Relaxed crystal structures

CdClF (R-3m), relaxed in HSE06+D3:
{"group": "R-3m", "cell": {"a": 3.848, "c": 26.147}, "sites": [["Cd", "6c", 0, 0, 0.3931], ["F", "6c", 0, 0, 0.3055], ["Cl", "6c", 0, 0, 0.1119]]}

HgCd3Cl4F4 (P-3m1), relaxed in HSE06+D3:
{"group": "P-3m1", "cell": {"a": 3.851, "c": 17.546}, "sites": [["Cd", "1a", 0, 0, 0], ["Cd", "2d", "1/3", "2/3", 0.1761], ["Hg", "1b", 0, 0, 0.5], ["F", "2d", "1/3", "2/3", 0.0442], ["F", "2c", 0, 0, 0.1299], ["Cl", "2d", "2/3", "1/3", 0.2538], ["Cl", "2d", "1/3", "2/3", 0.4166]]}

PbCd7Cl12F6 (P312), relaxed in HSE06+D3:
{"group": "P312", "cell": {"a": 6.623, "c": 14.6}, "sites": [["Cd", "6l", 0.3329, 0.0004, 0.1077], ["Cd", "1f", "2/3", "1/3", 0.5], ["Pb", "1d", "1/3", "2/3", 0.5], ["F", "6l", 0.6673, 0.0006, 0.0502], ["Cl", "2g", 0, 0, 0.2032], ["Cl", "2h", "1/3", "2/3", 0.2007], ["Cl", "2i", "2/3", "1/3", 0.2026], ["Cl", "6l", 0.3462, 0.3583, 0.4017]]}

Cd4TiO2F8 (P4/nmm), relaxed in HSE06+D3:
{"group": "P4/nmm", "origin": 2, "cell": {"a": 3.748, "c": 26.828}, "sites": [["Cd", "2c", 0.25, 0.25, 0.0507], ["Cd", "2c", 0.75, 0.75, 0.1521], ["Cd", "2c", 0.25, 0.25, 0.2534], ["Cd", "2c", 0.75, 0.75, 0.3557], ["Ti", "2c", 0.25, 0.25, 0.4297], ["O", "4f", 0.75, 0.25, 0.4099], ["F", "2a", 0.75, 0.25, 0], ["F", "4f", 0.75, 0.25, 0.1014], ["F", "4f", 0.75, 0.25, 0.2028], ["F", "4f", 0.75, 0.25, 0.3042], ["F", "2c", 0.25, 0.25, 0.4945]]}

Cd5H2F12 (C2/m), relaxed in HSE06+D3:
{"group": "C2/m", "cell": {"a": 6.632, "b": 3.753, "c": 19.42, "beta": 94.3}, "sites": [["Cd", "2a", 0, 0, 0], ["Cd", "4i", 0.3721, 0, 0.1612], ["Cd", "4i", 0.7412, 0, 0.3227], ["F", "4i", 0.3422, 0, 0.0404], ["F", "4i", 0.0299, 0, 0.1207], ["F", "4i", 0.7145, 0, 0.2017], ["F", "4i", 0.4021, 0, 0.2821], ["F", "4i", 0.0944, 0, 0.3633], ["F", "4i", 0.8449, 0, 0.4473], ["H", "4i", 0.9774, 0, 0.4317]]}

Cd4(NO3)F7 (C2/m), relaxed in HSE06+D3:
{"group": "C2/m", "cell": {"a": 5.458, "b": 5.355, "c": 26.251, "beta": 90.48}, "sites": [["Cd", "4i", 0.2521, 0, 0.051], ["Cd", "4i", 0.7563, 0, 0.1531], ["Cd", "4i", 0.2608, 0, 0.2552], ["Cd", "4i", 0.7687, 0, 0.3576], ["F", "4g", 0, 0.25, 0], ["F", "8j", 0.0042, 0.25, 0.1021], ["F", "8j", 0.0086, 0.2497, 0.2042], ["F", "8j", 0.0153, 0.254, 0.3063], ["O", "8j", 0.0647, 0.1997, 0.4099], ["N", "4i", 0.1345, 0, 0.4323], ["O", "4i", 0.2473, 0, 0.4708]]}

Cd3(SO4)F4 (P-3), relaxed in HSE06+D3:
{"group": "P-3", "cell": {"a": 6.859, "c": 7.663}, "sites": [["Cd", "6g", 0.3321, 0.0316, 0.1905], ["F", "6g", 0.6317, -0.0333, 0.1017], ["F", "2c", 0, 0, 0.2401], ["S", "2d", "1/3", "2/3", 0.4852], ["O", "2d", "1/3", "2/3", 0.6852], ["O", "6g", 0.559, 0.7234, 0.4316]]}

Cd7PdCl12F6 (P312), relaxed in HSE06+D3:
{"group": "P312", "cell": {"a": 6.557, "c": 14.439}, "sites": [["Cd", "6l", 0.3329, 0.0008, 0.1101], ["Cd", "1f", "2/3", "1/3", 0.5], ["Pd", "1d", "1/3", "2/3", 0.5], ["F", "6l", 0.6679, 0.0015, 0.0511], ["Cl", "2g", 0, 0, 0.2089], ["Cl", "2h", "1/3", "2/3", 0.2043], ["Cl", "2i", "2/3", "1/3", 0.209], ["Cl", "6l", 0.3395, 0.3788, 0.4091]]}

Cd4(NO3)F7 (Pcca), relaxed in HSE06+D3:
{"group": "Pcca", "cell": {"a": 5.383, "b": 26.039, "c": 5.381}, "sites": [["Cd", "4c", 0, 0.0516, 0.25], ["Cd", "4c", 0, 0.8451, 0.25], ["Cd", "4c", 0, 0.2581, 0.25], ["Cd", "4c", 0, 0.6387, 0.25], ["F", "4d", 0.25, 0, -0.0003], ["F", "8f", 0.2494, 0.1033, 0.0007], ["F", "8f", 0.253, 0.2065, -0.0029], ["F", "8f", 0.2358, 0.3102, 0.0142], ["O", "8f", 0.1423, 0.4081, 0.3927], ["N", "4c", 0, 0.434, 0.25], ["O", "4c", 0, 0.4793, 0.25]]}

Cd4(NO3)F7 (Cm), relaxed in HSE06+D3:
{"group": "Cm", "cell": {"a": 7.763, "b": 7.52, "c": 13.145, "beta": 98.52}, "sites": [["Cd", "2a", 0.0007, 0, 0.0016], ["Cd", "2a", 0.5, 0, 0], ["Cd", "4b", 0.3023, 0.25, 0.2083], ["Cd", "2a", 0.1052, 0, 0.4157], ["Cd", "2a", 0.6059, 0, 0.4168], ["Cd", "4b", 0.4082, 0.25, 0.6232], ["F", "2a", 0.2755, 0, 0.0928], ["F", "2a", 0.7712, 0, 0.0926], ["F", "4b", 0.0313, 0.2469, 0.1248], ["F", "2a", 0.3256, 0, 0.3101], ["F", "2a", 0.8316, 0, 0.3099], ["F", "4b", 0.0822, 0.2527, 0.3246], ["F", "2a", 0.4043, 0, 0.5232], ["F", "2a", 0.8619, 0, 0.5227], ["F", "4b", 0.1349, 0.2262, 0.5299], ["F", "4b", 0.4815, 0.2506, 0.9215], ["O", "2a", 0.3224, 0, 0.7216], ["O", "2a", 0.0428, 0, 0.7206], ["O", "4b", 0.6822, 0.1433, 0.7202], ["N", "2a", 0.1947, 0, 0.7709], ["N", "2a", 0.6944, 0, 0.7705], ["O", "2a", 0.2167, 0, 0.8628], ["O", "2a", 0.7165, 0, 0.8624]]}
